Relaxed point defects in CuSb3Sn2 (P-3m1)

Each is one defect in a periodic cell, named by the atoms that it adds and removes. Nearby atoms may have rearranged, and its site needn't be the most stable one. Unless it was free, the lattice is the bulk crystal's, which may come from another functional.

One Cu vacancy (Cu8Sb27Sn18), relaxed in r2SCAN+rVV10:
53
Lattice="6.2308 -3.5973 -10.1601 0 7.1947 -10.1601 0 0 30.4804" pbc="T T T"
Sn 4.148 2.395 -13.418
Cu 4.148 0.01 -10.16
Cu 2.083 3.587 -10.16
Sb 4.175 2.41 -8.928
Sb 4.148 -0.01 -5.08
Sb 2.066 3.597 -5.08
Sn 4.125 2.382 -3.276
Sn 2.034 -1.175 -3.199
Sn 0 2.349 -3.199
Sb 4.156 -2.4 -1.282
Sb 2.161 1.248 -1.296
Sb 0 4.799 -1.282
Cu 4.166 0 0
Cu 2.083 3.608 0
Sb 2.161 -1.248 1.296
Sb 4.156 2.4 1.282
Sb 0 2.496 1.296
Sn 2.034 1.175 3.199
Sn 4.125 -2.382 3.276
Sn 0 4.763 3.276
Sb 0 0 5.101
Sb 4.148 0.01 5.08
Sb 2.083 3.588 5.08
Sn 2.083 -1.202 6.902
Sn 0 2.405 6.902
Sn 4.196 2.423 6.961
Sb 4.175 -2.41 8.928
Sb 2.074 1.198 8.878
Sb 0 4.821 8.928
Cu 0 0 10.11
Cu 4.148 -0.01 10.16
Cu 2.065 3.597 10.16
Sb 2.056 -1.187 11.393
Sb 0 2.374 11.393
Sb 4.069 2.35 11.456
Sn 4.148 -2.395 13.418
Sn 2.106 1.216 13.436
Sn 0 4.79 13.418
Sb 0 0 15.24
Sb 4.165 0 15.24
Sb 2.083 3.607 15.24
Sn 2.106 -1.216 17.045
Sn 0 2.432 17.045
Sb 4.069 -2.35 19.024
Sb 0 4.699 19.024
Sb 2.056 1.187 19.088
Cu 0 0 20.37
Sb 2.074 -1.198 21.603
Sb 0 2.395 21.603
Sn 4.196 -2.423 23.519
Sn 0 4.846 23.519
Sn 2.083 1.202 23.579
Sb 0 0 25.38

One Sn vacancy (Cu9Sb27Sn17), relaxed in r2SCAN+rVV10:
53
Lattice="6.2308 -3.5973 -10.1601 0 7.1947 -10.1601 0 0 30.4804" pbc="T T T"
Cu 6.229 3.596 -20.289
Sn 4.231 2.443 -13.526
Sn 6.222 -1.194 -13.414
Sn 2.077 5.985 -13.414
Sb 6.222 1.2 -11.387
Sb 4.15 4.788 -11.387
Cu 4.156 -0.001 -10.165
Cu 2.077 3.6 -10.165
Sb 6.212 -1.188 -8.949
Sb 4.145 2.393 -8.948
Sb 2.077 5.973 -8.949
Sn 4.222 -2.396 -6.898
Sn 0.036 4.854 -6.898
Sb 4.148 0.003 -5.064
Sb 2.077 3.59 -5.064
Sb 6.223 3.593 -5.069
Sn 4.163 2.403 -3.253
Sb 2.077 1.199 -1.255
Cu 4.156 -0.001 0.031
Cu 2.077 3.6 0.031
Cu 6.229 3.596 -0.005
Sb 4.173 2.409 1.211
Sn 4.118 -2.34 3.262
Sn 6.162 1.201 3.262
Sn 0.032 4.736 3.262
Sn 4.122 4.736 3.262
Sb 0.053 0.03 5.067
Sb 4.101 0.03 5.067
Sb 2.077 3.536 5.067
Sn 6.153 -1.154 6.794
Sn 2.077 5.906 6.794
Sn 2.077 -1.17 6.886
Sn 0.025 2.384 6.886
Sn 4.129 2.384 6.886
Sb 4.163 -2.397 8.933
Sb 2.077 1.199 8.858
Sb 0.005 4.804 8.933
Cu 0.011 0.006 10.174
Cu 4.143 0.006 10.174
Cu 2.077 3.585 10.174
Sb 2.077 -1.199 11.459
Sb 0 2.398 11.459
Sb 4.154 2.398 11.459
Sn 2.077 1.199 13.42
Sb 4.162 -0.005 15.252
Sb 2.077 3.607 15.252
Sb 4.149 -2.391 19.093
Sb 2.077 1.199 19.087
Sb 0.004 4.788 19.093
Sb 2.077 -1.188 21.533
Sb 0.009 2.393 21.533
Sn 2.077 1.199 23.593
Sb 0.006 0.003 25.416

One Sb vacancy (Cu9Sb26Sn18), relaxed in r2SCAN+rVV10:
53
Lattice="6.2308 -3.5973 -10.1601 0 7.1947 -10.1601 0 0 30.4804" pbc="T T T"
Sn 4.124 2.473 -13.36
Cu 4.112 0.08 -10.103
Cu 2.079 3.644 -10.135
Sb 4.131 2.469 -8.895
Sn 4.177 -2.318 -6.846
Sn 2.138 1.258 -6.837
Sb 4.209 0.079 -5.044
Sb 2.078 3.654 -5.009
Sn 2.151 -1.11 -3.309
Sn 4.202 2.436 -3.218
Sn 0 2.461 -3.221
Sb 4.135 -2.346 -1.191
Sb 2.032 1.249 -1.109
Sb 0 4.828 -1.135
Cu 4.154 0.066 0.082
Cu 2.119 3.677 0.057
Sn 0 2.459 1.185
Sb 2.044 -1.138 1.262
Sb 4.137 2.477 1.356
Sn 4.197 -2.394 3.306
Sn 2.054 1.279 3.314
Sb 0 0.042 5.15
Sb 4.136 0.061 5.121
Sb 2.021 3.676 5.116
Sb 0 7.165 5.096
Sn 0 2.473 6.947
Sn 4.079 2.487 6.851
Sn 2.106 -1.124 6.96
Sb 4.172 -2.342 8.939
Sb 0 4.844 8.916
Sb 2.095 1.251 8.969
Cu 4.151 0.047 10.185
Cu 2.076 3.663 10.242
Cu 0 0.064 10.252
Sb 2.099 -1.128 11.425
Sb 4.186 2.46 11.423
Sb 0 2.462 11.509
Sn 4.092 -2.339 13.483
Sn 2.033 1.203 13.466
Sn 0 4.849 13.47
Sb 4.152 0.056 15.311
Sb 2.095 3.659 15.281
Sn 0 2.354 16.983
Sn 2.028 -1.161 17.102
Sb 2.058 1.255 19.099
Sb 0 4.776 19.065
Sb 4.198 -2.348 19.211
Cu 0 7.167 20.311
Cu 0 0.043 20.374
Sb 0 2.471 21.563
Sb 2.093 -1.12 21.676
Sn 0 4.824 23.665
Sb 0 0.076 25.469
